Relaxed structures from a DFT study of these cases:
- bis(acetylacetonato)dioxomolybdenum adsorbed on a full inhibitor layer of acetic acid (bound by AcOH + NH2* → C2H3O2* + NH3; 4.3 per nm²) on amorphous Si3N4 with 4.3 NH2 and 4.3 NH per nm²
- the reaction N-H* + MoO2(acac)2 → N-MoO2(acac)* + Hacac (MoO2(acac)2 = bis(acetylacetonato)dioxomolybdenum) at a full inhibitor layer of acetic acid (bound by AcOH + NH2* → C2H3O2* + NH3; 4.3 per nm²) on amorphous Si3N4 with 4.3 NH2 and 4.3 NH per nm²
- the reaction [C2H3O2]* + MoO2(acac)2 → acac* + [C2H3O2]MoO2(acac) (MoO2(acac)2 = bis(acetylacetonato)dioxomolybdenum) at a full inhibitor layer of acetic acid (bound by AcOH + NH2* → C2H3O2* + NH3; 4.3 per nm²) on amorphous Si3N4 with 4.3 NH2 and 4.3 NH per nm²
- bis(acetylacetonato)dioxomolybdenum adsorbed on a full inhibitor layer of acetic acid (bound by AcOH + NH2* → C2H3O2* + NH3; 4.3 per nm²), less one molecule per cell, on amorphous Si3N4 with 4.3 NH2 and 4.3 NH per nm²
- the reaction N-H* + MoO2(acac)2 → N-MoO2(acac)* + Hacac (MoO2(acac)2 = bis(acetylacetonato)dioxomolybdenum) at a full inhibitor layer of acetic acid (bound by AcOH + NH2* → C2H3O2* + NH3; 4.3 per nm²), less one molecule per cell, on amorphous Si3N4 with 4.3 NH2 and 4.3 NH per nm²
- the reaction [C2H3O2]* + MoO2(acac)2 → acac* + [C2H3O2]MoO2(acac) (MoO2(acac)2 = bis(acetylacetonato)dioxomolybdenum) at a full inhibitor layer of acetic acid (bound by AcOH + NH2* → C2H3O2* + NH3; 4.3 per nm²), less one molecule per cell, on amorphous Si3N4 with 4.3 NH2 and 4.3 NH per nm²

They can include metastable forms and reference structures, such as a clean host or a free molecule. Learned potentials proposed many of the starting structures, and made any amorphous part.

A slab (C8H32N42O8Si31), relaxed in r2SCAN+rVV10 with the first 39 atoms held:
121
Lattice="10.7284 0 0 0.5929 10.8538 0 0 0 25" pbc="T T F"
H 2.188 4.547 6
H 5.754 2.33 6.18
H 10.494 4.261 6.169
H 3.997 7.335 6.398
H 6.981 8.052 6.418
H 3.483 2.948 6.589
H 6.258 10.457 6.727
H 5.228 4.859 6.786
Si 1.007 4.577 6.898
H 1.956 8.568 7.009
H 10.335 1.802 7.179
N 3.734 6.919 7.282
Si 5.192 1.868 7.478
N 3.711 2.662 7.536
N 8.811 6.255 7.483
H 2.967 10.382 7.474
N 5.474 0.144 7.553
H 8.732 0.884 7.606
H 11.187 8.916 7.608
N 0.959 6.191 7.706
Si 7.428 7.49 7.714
N 8.138 0.096 7.828
Si 4.791 5.75 7.882
Si 2.231 7.385 7.867
N 10.335 8.554 8.019
N 1.193 3.546 8.275
Si 10.277 6.88 8.401
N 3.258 10.443 8.433
Si 10.619 2.415 8.501
N 6.178 6.616 8.522
Si 6.697 0.455 8.707
N 6.376 2.136 8.839
Si 2.889 3.427 8.774
Si 9.291 9.658 8.783
Si 8.696 4.95 8.914
N 7.897 8.588 8.904
N 9.094 3.269 8.985
N 3.942 4.813 9.137
N 2.371 7.853 9.543
Si 2.26 0.797 9.614
N 0.538 1.14 9.565
Si 3.479 9.263 9.638
Si 7.494 3.033 9.833
N 9.803 5.958 9.784
N 7.271 4.741 9.884
N 3.086 2.263 9.991
N 4.976 8.646 10.031
Si 6.636 8.918 10.036
Si 6.42 6.199 10.213
N 7.107 10.53 10.344
N 9.646 10.513 10.317
Si 3.931 5.092 10.828
N 3.406 10.563 10.812
Si 10.522 0.264 10.903
Si 1.959 7.075 11.107
N 7.041 7.587 11.08
N 5.006 6.292 11.233
N 2.3 5.345 11.275
Si 10.028 5.751 11.449
N 7.765 2.459 11.455
Si 8.428 10.321 11.513
Si 3.667 2.452 11.611
N 4.656 3.797 11.635
Si 4.696 7.941 11.64
N 0.951 9.682 11.629
N 11.101 7.058 11.749
N 10.521 4.112 11.813
N 3.027 7.998 12.149
N 4.741 1.255 12.186
N 10.481 1.365 12.27
Si 9.416 2.776 12.298
Si 1.443 4.229 12.307
Si 4.365 10.705 12.263
Si 10.628 8.566 12.444
N 8.946 8.846 12.379
Si 6.443 1.723 12.486
N 2.214 2.698 12.545
N 8.706 6 12.495
Si 7.926 7.483 12.506
H 4.903 4.105 12.573
N 5.268 9.281 12.612
N 7.397 0.381 12.89
Si 2.126 9.36 12.858
Si 1.28 1.393 13.193
H 8.584 5.31 13.234
N 2.927 10.836 13.321
H 5.537 9.146 13.577
H 7.837 10.701 13.734
O 6.247 2.763 13.798
N 9.009 3.299 13.883
O 1.331 4.897 13.874
O 6.93 7.499 13.862
N 0.853 8.792 13.887
O 3.53 5.265 14.164
H 9.816 3.621 14.403
H 8.455 2.693 14.468
C 2.392 5.304 14.581
H 0.926 8.11 14.627
O 0.738 1.755 14.735
C 5.868 2.272 15.005
C 7.275 7.1 15.109
O 5.749 1.088 15.216
O 8.404 6.813 15.42
H 5.299 6.46 15.566
O 2.666 2.444 15.68
H 4.867 4.011 15.654
C 1.496 2.164 15.771
C 5.674 3.364 16.003
C 2.029 5.794 15.952
H 0.967 6.017 16.04
C 6.082 7.079 16.013
H 6.581 3.972 16.055
H 5.683 8.093 16.105
H 2.633 6.666 16.2
H 2.286 5.002 16.66
H 10.617 2.985 16.9
C 0.687 2.25 17.03
H 5.427 2.943 16.973
H 6.36 6.705 16.995
H 0.205 1.291 17.222
H 1.319 2.533 17.867

A slab (C18H46MoN42O14Si31), relaxed in r2SCAN+rVV10 with the first 39 atoms held:
152
Lattice="10.7284 0 0 0.5929 10.8538 0 0 0 30" pbc="T T F"
H 2.188 4.547 6
H 5.754 2.33 6.18
H 10.494 4.261 6.169
H 3.997 7.335 6.398
H 6.981 8.052 6.417
H 3.483 2.948 6.589
H 6.258 10.457 6.727
H 5.228 4.859 6.786
Si 1.007 4.577 6.898
H 1.956 8.568 7.009
H 10.335 1.802 7.178
N 3.734 6.919 7.282
Si 5.192 1.868 7.478
N 3.711 2.662 7.536
N 8.811 6.255 7.483
H 2.967 10.382 7.474
N 5.474 0.144 7.553
H 8.732 0.884 7.606
H 11.187 8.916 7.608
N 0.959 6.191 7.706
Si 7.428 7.49 7.714
N 8.138 0.096 7.828
Si 4.791 5.75 7.882
Si 2.231 7.385 7.867
N 10.335 8.554 8.019
N 1.193 3.546 8.275
Si 10.277 6.88 8.401
N 3.258 10.443 8.433
Si 10.619 2.415 8.501
N 6.178 6.616 8.522
Si 6.697 0.455 8.707
N 6.376 2.136 8.839
Si 2.889 3.427 8.774
Si 9.291 9.658 8.783
Si 8.696 4.95 8.914
N 7.897 8.588 8.904
N 9.094 3.269 8.985
N 3.942 4.813 9.137
N 2.371 7.853 9.543
Si 2.264 0.795 9.618
N 0.543 1.145 9.566
Si 3.482 9.261 9.635
Si 7.489 3.036 9.842
N 9.8 5.961 9.793
N 7.27 4.745 9.88
N 3.087 2.26 9.989
N 4.974 8.629 10.022
Si 6.63 8.918 10.031
Si 6.416 6.197 10.212
N 7.103 10.529 10.337
N 9.648 10.52 10.309
Si 3.936 5.079 10.832
N 3.415 10.557 10.815
Si 10.522 0.275 10.896
Si 1.976 7.055 11.097
N 7.038 7.587 11.082
N 5.008 6.286 11.241
N 2.302 5.328 11.269
N 7.753 2.493 11.471
Si 10.043 5.734 11.454
Si 8.423 10.317 11.499
Si 3.672 2.447 11.606
N 4.674 3.783 11.624
Si 4.7 7.937 11.644
N 0.97 9.675 11.588
N 0.394 7.047 11.744
N 10.522 4.108 11.847
N 3.024 7.989 12.149
N 4.741 1.25 12.18
N 10.484 1.351 12.282
Si 9.412 2.753 12.339
Si 1.451 4.23 12.341
N 8.972 8.841 12.334
Si 4.372 10.703 12.272
Si 10.638 8.562 12.372
Si 6.443 1.711 12.506
N 2.223 2.691 12.546
N 8.722 6.005 12.509
Si 7.946 7.491 12.49
H 4.905 4.093 12.567
N 5.241 9.271 12.621
Si 2.137 9.359 12.833
N 7.323 0.315 12.858
Si 1.287 1.396 13.202
N 2.916 10.828 13.322
H 8.681 5.462 13.365
H 5.799 9.235 13.46
H 7.618 0.02 13.782
O 6.223 2.697 13.857
O 1.43 4.905 13.899
O 7.061 7.644 13.902
N 0.829 8.782 13.881
N 9.027 3.029 13.98
O 3.66 5.162 14.037
H 8.142 3.468 14.193
H 9.177 2.23 14.585
C 2.561 5.216 14.552
O 0.729 1.754 14.729
O 7.24 5.651 14.937
C 6.737 6.747 14.86
C 5.765 2.146 15.016
O 5.581 0.958 15.137
O 9.651 10.528 15.067
H 4.761 7.39 15.241
Mo 10.8 9.359 15.559
O 2.629 2.389 15.749
H 4.947 3.974 15.697
H 9.817 4.972 15.716
C 1.448 2.143 15.797
C 5.705 7.295 15.783
C 2.325 5.65 15.959
H 1.753 6.578 15.956
O 10.298 7.429 15.96
C 5.573 3.169 16.082
H 5.985 8.296 16.112
H 6.54 3.614 16.327
O 1.417 10.092 16.273
H 1.728 4.904 16.48
H 3.273 5.792 16.469
H 5.563 6.637 16.635
H 4.064 10.812 16.564
C 9.587 5.322 16.723
H 10.35 2.633 16.799
C 9.519 6.807 16.787
C 0.605 2.225 17.032
H 5.116 2.708 16.952
H 8.663 4.868 17.075
H 0.461 1.207 17.401
H 10.399 5.013 17.39
O 3.505 8.383 17.505
O 9.769 9.543 17.487
H 5.367 10.249 17.583
C 4.331 10.592 17.601
C 8.718 7.452 17.709
H 1.109 2.819 17.792
H 2.751 7.819 17.924
C 8.89 8.812 18.021
C 3.428 9.541 18.123
H 3.666 0.656 18.18
H 8.018 6.868 18.289
O 1.597 7.588 18.851
H 7.007 9.065 19.014
H 8.053 10.514 19.003
C 8.033 9.429 19.088
C 2.527 9.72 19.148
C 1.6 8.688 19.461
H 2.473 10.673 19.654
H 8.406 9.146 20.074
H 10.776 9.852 20.366
C 0.592 8.924 20.55
H 10.63 8.085 20.604
H 1.103 9.034 21.51

A slab (C13H38MoN42O12Si31), relaxed in r2SCAN+rVV10 with the first 39 atoms held:
137
Lattice="10.7284 0 0 0.5929 10.8538 0 0 0 30" pbc="T T F"
H 2.188 4.547 6
H 5.754 2.33 6.18
H 10.494 4.261 6.169
H 3.997 7.335 6.398
H 6.981 8.052 6.417
H 3.483 2.948 6.589
H 6.258 10.457 6.727
H 5.228 4.859 6.786
Si 1.007 4.577 6.898
H 1.956 8.568 7.009
H 10.335 1.802 7.178
N 3.734 6.919 7.282
Si 5.192 1.868 7.478
N 3.711 2.662 7.536
N 8.811 6.255 7.483
H 2.967 10.382 7.474
N 5.474 0.144 7.553
H 8.732 0.884 7.606
H 11.187 8.916 7.608
N 0.959 6.191 7.706
Si 7.428 7.49 7.714
N 8.138 0.096 7.828
Si 4.791 5.75 7.882
Si 2.231 7.385 7.867
N 10.335 8.554 8.019
N 1.193 3.546 8.275
Si 10.277 6.88 8.401
N 3.258 10.443 8.433
Si 10.619 2.415 8.501
N 6.178 6.616 8.522
Si 6.697 0.455 8.707
N 6.376 2.136 8.839
Si 2.889 3.427 8.774
Si 9.291 9.658 8.783
Si 8.696 4.95 8.914
N 7.897 8.588 8.904
N 9.094 3.269 8.985
N 3.942 4.813 9.137
N 2.371 7.853 9.543
Si 2.265 0.794 9.617
N 0.544 1.145 9.564
Si 3.482 9.261 9.635
Si 7.487 3.037 9.843
N 9.797 5.963 9.795
N 7.271 4.747 9.882
N 3.088 2.26 9.988
N 4.974 8.627 10.015
Si 6.629 8.92 10.029
Si 6.416 6.199 10.214
N 7.104 10.53 10.338
N 9.649 10.522 10.306
Si 3.937 5.08 10.832
N 3.415 10.557 10.813
Si 10.524 0.274 10.893
Si 1.977 7.056 11.097
N 7.032 7.593 11.091
N 5.008 6.287 11.241
N 2.302 5.329 11.266
N 7.75 2.494 11.474
Si 10.039 5.735 11.457
Si 8.426 10.316 11.497
Si 3.671 2.448 11.605
N 4.673 3.784 11.627
Si 4.705 7.939 11.642
N 0.971 9.674 11.583
N 0.395 7.044 11.748
N 10.518 4.108 11.847
N 3.026 7.992 12.146
N 4.739 1.249 12.177
N 10.484 1.352 12.278
Si 9.407 2.751 12.334
Si 1.45 4.23 12.335
N 8.98 8.841 12.331
Si 4.366 10.704 12.274
Si 10.644 8.561 12.372
Si 6.438 1.707 12.508
N 2.22 2.693 12.541
N 8.716 6.007 12.515
Si 7.949 7.498 12.496
H 4.901 4.094 12.57
N 5.224 9.271 12.63
Si 2.138 9.362 12.831
N 7.312 0.302 12.859
Si 1.285 1.398 13.198
N 2.911 10.832 13.316
H 8.665 5.446 13.357
H 5.889 9.282 13.388
H 7.661 0.052 13.777
O 6.216 2.68 13.866
O 1.427 4.911 13.89
O 7.082 7.697 13.913
N 0.836 8.781 13.878
N 9.013 3.023 13.973
O 3.655 5.191 14.036
H 8.101 3.404 14.182
C 2.553 5.244 14.54
H 9.22 2.245 14.588
O 0.74 1.746 14.731
C 6.655 6.817 14.846
O 7.074 5.688 14.923
C 5.751 2.118 15.022
O 5.562 0.931 15.13
O 9.768 10.638 15.059
H 4.697 7.524 15.166
H 9.809 4.925 15.499
Mo 10.78 9.346 15.55
O 2.629 2.476 15.711
H 4.95 3.95 15.715
C 5.626 7.43 15.737
C 1.468 2.158 15.787
O 10.188 7.392 15.795
C 2.301 5.703 15.938
H 1.682 6.601 15.911
H 5.927 8.434 16.038
C 5.563 3.133 16.097
H 6.534 3.562 16.353
H 3.242 5.902 16.441
O 1.407 9.92 16.383
H 1.75 4.934 16.476
C 9.548 5.241 16.508
C 9.453 6.722 16.623
H 5.454 6.794 16.601
H 10.363 2.484 16.845
H 8.621 4.764 16.822
C 0.656 2.163 17.045
H 5.096 2.667 16.958
H 10.342 4.909 17.184
H 0.609 1.132 17.404
O 9.623 9.444 17.371
C 8.671 7.311 17.602
H 1.131 2.786 17.799
C 8.796 8.669 17.931
H 8.016 6.683 18.188
H 7.341 10.06 18.572
C 7.956 9.272 19.013
H 7.313 8.539 19.495
H 8.601 9.746 19.754

A slab (C8H32N42O8Si31), relaxed in r2SCAN+rVV10 with the first 39 atoms held:
121
Lattice="10.7284 0 0 0.5929 10.8538 0 0 0 25" pbc="T T F"
H 2.188 4.547 6
H 5.754 2.33 6.18
H 10.494 4.261 6.169
H 3.997 7.335 6.398
H 6.981 8.052 6.418
H 3.483 2.948 6.589
H 6.258 10.457 6.727
H 5.228 4.859 6.786
Si 1.007 4.577 6.898
H 1.956 8.568 7.009
H 10.335 1.802 7.179
N 3.734 6.919 7.282
Si 5.192 1.868 7.478
N 3.711 2.662 7.536
N 8.811 6.255 7.483
H 2.967 10.382 7.474
N 5.474 0.144 7.553
H 8.732 0.884 7.606
H 11.187 8.916 7.608
N 0.959 6.191 7.706
Si 7.428 7.49 7.714
N 8.138 0.096 7.828
Si 4.791 5.75 7.882
Si 2.231 7.385 7.867
N 10.335 8.554 8.019
N 1.193 3.546 8.275
Si 10.277 6.88 8.401
N 3.258 10.443 8.433
Si 10.619 2.415 8.501
N 6.178 6.616 8.522
Si 6.697 0.455 8.707
N 6.376 2.136 8.839
Si 2.889 3.427 8.774
Si 9.291 9.658 8.783
Si 8.696 4.95 8.914
N 7.897 8.588 8.904
N 9.094 3.269 8.985
N 3.942 4.813 9.137
N 2.371 7.853 9.543
Si 2.258 0.795 9.617
N 0.538 1.145 9.573
Si 3.479 9.262 9.638
Si 7.491 3.032 9.839
N 9.798 5.961 9.781
N 7.273 4.741 9.889
N 3.088 2.261 9.988
N 4.977 8.643 10.026
Si 6.636 8.919 10.033
Si 6.422 6.199 10.214
N 7.107 10.529 10.34
N 9.648 10.519 10.316
Si 3.938 5.087 10.83
N 3.403 10.56 10.815
Si 10.519 0.278 10.914
Si 1.969 7.066 11.102
N 7.041 7.59 11.083
N 5.012 6.289 11.241
N 2.31 5.34 11.28
Si 10.037 5.744 11.44
N 7.752 2.46 11.468
Si 8.43 10.317 11.507
Si 3.664 2.45 11.606
N 4.661 3.792 11.639
Si 4.702 7.943 11.636
N 0.946 9.694 11.642
N 11.109 7.054 11.726
N 10.528 4.102 11.779
N 3.033 7.995 12.143
N 4.735 1.252 12.182
N 10.469 1.373 12.288
Si 9.407 2.794 12.309
Si 1.439 4.223 12.304
Si 4.355 10.706 12.271
Si 10.637 8.554 12.429
N 8.955 8.844 12.372
Si 6.436 1.707 12.49
N 2.22 2.695 12.544
N 8.729 6.013 12.501
Si 7.933 7.485 12.505
H 4.893 4.097 12.582
N 5.261 9.283 12.613
N 7.385 0.361 12.888
Si 2.13 9.354 12.854
Si 1.27 1.408 13.219
H 8.604 5.355 13.266
N 2.912 10.836 13.328
H 5.577 9.16 13.565
H 7.787 10.661 13.711
O 6.238 2.703 13.847
N 9 3.278 13.881
O 1.267 4.89 13.856
O 6.984 7.568 13.889
N 0.872 8.733 13.878
H 8.082 3.241 14.284
O 3.457 5.076 14.298
H 9.664 3.781 14.451
H 1.005 7.976 14.534
H 9.328 0.599 14.696
O 0.928 1.943 14.741
C 2.302 5.109 14.676
C 5.773 2.149 15.002
C 6.876 6.741 14.959
O 5.58 0.961 15.111
O 7.623 5.818 15.166
H 4.796 6.877 15.279
C 9.898 0.539 15.626
H 11.103 10.492 15.552
C 10.762 1.747 15.746
H 4.838 3.906 15.707
C 5.715 7.121 15.821
H 5.719 8.193 16.022
C 5.563 3.171 16.066
C 1.865 5.356 16.082
H 1.015 6.039 16.109
H 6.494 3.714 16.244
H 9.227 0.483 16.48
H 1.499 4.406 16.487
O 10.734 2.536 16.654
H 2.688 5.731 16.684
H 5.742 6.559 16.75
H 5.213 2.692 16.975

A slab (C11H36N42O8Si31), relaxed in r2SCAN+rVV10 with the first 39 atoms held:
128
Lattice="10.7284 0 0 0.5929 10.8538 0 0 0 30" pbc="T T F"
H 2.188 4.547 6
H 5.754 2.33 6.18
H 10.494 4.261 6.169
H 3.997 7.335 6.398
H 6.981 8.052 6.417
H 3.483 2.948 6.589
H 6.258 10.457 6.727
H 5.228 4.859 6.786
Si 1.007 4.577 6.898
H 1.956 8.568 7.009
H 10.335 1.802 7.178
N 3.734 6.919 7.282
Si 5.192 1.868 7.478
N 3.711 2.662 7.536
N 8.811 6.255 7.483
H 2.967 10.382 7.474
N 5.474 0.144 7.553
H 8.732 0.884 7.606
H 11.187 8.916 7.608
N 0.959 6.191 7.706
Si 7.428 7.49 7.714
N 8.138 0.096 7.828
Si 4.791 5.75 7.882
Si 2.231 7.385 7.867
N 10.335 8.554 8.019
N 1.193 3.546 8.275
Si 10.277 6.88 8.401
N 3.258 10.443 8.433
Si 10.619 2.415 8.501
N 6.178 6.616 8.522
Si 6.697 0.455 8.707
N 6.376 2.136 8.839
Si 2.889 3.427 8.774
Si 9.291 9.658 8.783
Si 8.696 4.95 8.914
N 7.897 8.588 8.904
N 9.094 3.269 8.985
N 3.942 4.813 9.137
N 2.371 7.853 9.543
Si 2.263 0.794 9.616
N 0.546 1.15 9.569
Si 3.48 9.261 9.637
Si 7.486 3.035 9.845
N 9.795 5.965 9.788
N 7.275 4.747 9.894
N 3.088 2.262 9.984
N 4.977 8.64 10.021
Si 6.633 8.925 10.032
Si 6.418 6.203 10.216
N 7.113 10.531 10.332
N 9.655 10.536 10.298
Si 3.937 5.084 10.829
N 3.407 10.557 10.815
Si 10.523 0.279 10.9
Si 1.978 7.065 11.101
N 7.013 7.6 11.104
N 5.007 6.286 11.238
N 2.309 5.335 11.28
N 7.737 2.481 11.484
Si 10.034 5.758 11.451
Si 8.443 10.314 11.489
Si 3.669 2.45 11.596
Si 4.722 7.943 11.641
N 0.959 9.696 11.621
N 4.66 3.795 11.651
N 0.396 7.05 11.737
N 10.509 4.11 11.807
N 4.742 1.249 12.138
N 3.043 7.995 12.139
N 10.471 1.372 12.277
Si 9.397 2.783 12.312
Si 1.434 4.226 12.303
N 8.984 8.832 12.3
Si 4.368 10.707 12.27
Si 10.651 8.562 12.412
Si 6.436 1.668 12.497
N 2.221 2.699 12.537
N 8.74 6.038 12.539
Si 7.937 7.513 12.512
H 4.861 4.102 12.601
N 5.254 9.284 12.621
Si 2.142 9.359 12.834
N 7.389 0.331 12.861
Si 1.274 1.404 13.19
H 8.588 5.286 13.211
N 2.915 10.846 13.32
H 5.707 9.222 13.523
H 7.976 10.668 13.739
O 6.202 2.539 13.944
N 8.956 3.306 13.887
O 1.288 4.897 13.859
O 7.042 7.632 13.91
N 0.877 8.757 13.87
H 8.234 2.802 14.381
O 3.471 4.937 14.374
H 9.741 3.46 14.511
H 6.965 5.01 14.529
H 1.017 7.982 14.505
O 0.844 1.971 14.688
C 2.307 5.053 14.704
O 5.233 0.739 14.911
C 5.576 1.896 14.969
H 5.532 5.847 15.084
C 7.271 7.05 15.105
C 6.606 5.736 15.265
O 8.408 9.827 15.29
H 1.143 10.315 15.699
C 0.579 1.568 15.947
H 4.845 3.674 15.873
H 2.13 0.116 16.078
C 1.844 5.354 16.096
H 1.078 6.131 16.084
C 7.974 7.635 16.105
C 5.382 2.77 16.164
C 8.544 8.976 16.157
C 1.068 0.206 16.314
H 6.768 5.335 16.262
H 1.363 4.456 16.497
H 6.357 3.068 16.554
O 10.727 2.321 16.69
H 2.681 5.646 16.725
H 4.835 2.221 16.926
H 8.073 7.044 17.008
H 0.884 0.026 17.37
C 9.312 9.298 17.418
H 9.641 10.335 17.395
H 10.18 8.637 17.508
H 8.69 9.123 18.299
